Relaxed crystal structures

K2Mn7S8 (C2), relaxed in r2SCAN:
{"group": "C2", "cell": {"a": 11.23, "b": 11.211, "c": 7.432, "beta": 111.06}, "sites": [["K", "4c", 0.2336, 0.875, 0.4893], ["Mn", "2a", 0, 0.2313, 0], ["Mn", "2a", 0, 0.4994, 0], ["Mn", "2a", 0, 0.7619, 0], ["Mn", "4c", 0.2348, 0.0006, 0.0011], ["Mn", "4c", 0.2588, 0.2492, 0.0342], ["S", "4c", 0.1781, 0.1269, 0.2128], ["S", "4c", 0.9239, 0.874, 0.2063], ["S", "4c", 0.4131, 0.8699, 0.1782], ["S", "4c", 0.1721, 0.6281, 0.1798]]}

Pb3MnS4 (P4/nmm), relaxed in r2SCAN:
{"group": "P4/nmm", "origin": 1, "cell": {"a": 4.21, "c": 24.087}, "sites": [["Mn", "2a", 0, 0, 0], ["S", "2c", 0, 0.5, 0.0492], ["Pb", "2c", 0, 0.5, 0.1913], ["S", "2c", 0, 0.5, 0.8079], ["S", "2c", 0, 0.5, 0.3062], ["Pb", "2c", 0, 0.5, 0.6919], ["Pb", "2c", 0, 0.5, 0.44], ["S", "2c", 0, 0.5, 0.5574]]}

Ca4MnS5 (P4/nmm), relaxed in r2SCAN:
{"group": "P4/nmm", "origin": 1, "cell": {"a": 4.025, "c": 28.444}, "sites": [["Mn", "2a", 0, 0, 0], ["S", "2c", 0, 0.5, 0.0445], ["Ca", "2c", 0, 0.5, 0.1519], ["S", "2c", 0, 0.5, 0.8518], ["S", "2c", 0, 0.5, 0.2501], ["Ca", "2c", 0, 0.5, 0.751], ["Ca", "2c", 0, 0.5, 0.35], ["S", "2c", 0, 0.5, 0.6504], ["S", "2c", 0, 0.5, 0.45], ["Ca", "2c", 0, 0.5, 0.5501]]}

MnSn3S4 (Pmn21), relaxed in r2SCAN:
{"group": "Pmn2_1", "cell": {"a": 4.022, "b": 23.18, "c": 4.324}, "sites": [["Mn", "2a", 0.5, -0.0049, 0], ["S", "2a", 0, 0.052, 1], ["Sn", "2a", 0, 0.1889, 0.5757], ["S", "2a", 0, 0.7959, 0.4756], ["S", "2a", 0, 0.2993, 0.4749], ["Sn", "2a", 0, 0.6853, 0.5761], ["Sn", "2a", 0, 0.4369, 0.8539], ["S", "2a", 0, 0.5481, 0.9571]]}
